Relaxed structures: Cmcm InBr(010) on Fm-3m SnTe(100)

1 cell of InBr(010) on 1 of SnTe(100), with [001] along [011]; the film is strained by −0.4% and −1.3% in the plane and +0.8% along its normal. The learned potential PET-MAD placed the film on the substrate, for up to three pairs of terminations. DFT then relaxed up to 6 Å on each side of the interface, with the rest of the substrate held and the rest of the film rigid, and the same atoms of each slab alone.

The interface (8 Br, 8 In, 7 Sn and 7 Te atoms), relaxed in r2SCAN+rVV10:
30
Lattice="4.4811 0 0 0 4.4811 0 0 0 57.6" pbc="T T F"
Te 2.231 2.232 6.748
Sn 0 0.02 6.852
Sn 2.232 2.244 9.77
Te 4.465 4.472 9.835
Sn 0 0 13.069
Te 2.24 2.24 13.069
Te 0 0 16.238
Sn 2.24 2.24 16.238
Sn 0 0 19.406
Te 2.24 2.24 19.406
Sn 2.257 2.232 22.673
Te 0.044 4.473 22.667
Te 2.256 2.229 25.661
Sn 4.359 4.475 25.691
In 2.74 4.465 28.71
Br 0.514 2.223 29.308
Br 2.745 4.46 31.685
In 0.504 2.214 32.317
In 2.746 2.224 34.848
Br 0.511 4.465 35.462
Br 2.752 2.223 37.844
In 0.508 4.471 38.459
In 2.746 4.465 41.002
Br 0.511 2.225 41.616
Br 2.752 4.463 43.998
In 0.508 2.23 44.613
In 2.743 2.21 47.194
Br 0.519 4.46 47.809
Br 2.759 2.211 50.193
In 0.518 4.45 50.822

The strained slab of Cmcm InBr(010) alone (8 Br and 8 In atoms), relaxed in r2SCAN+rVV10:
16
Lattice="4.4811 0 0 0 4.4811 0 0 0 35.84" pbc="T T F"
In 2.747 4.459 6.832
Br 0.506 2.227 7.455
Br 2.746 4.465 9.84
In 0.502 2.228 10.45
In 2.744 2.226 13.035
Br 0.509 4.468 13.649
Br 2.75 2.225 16.031
In 0.506 4.473 16.646
In 2.744 4.467 19.189
Br 0.509 2.227 19.802
Br 2.75 4.465 22.184
In 0.506 2.232 22.799
In 2.741 2.212 25.381
Br 0.517 4.462 25.996
Br 2.757 2.213 28.38
In 0.516 4.452 29.008
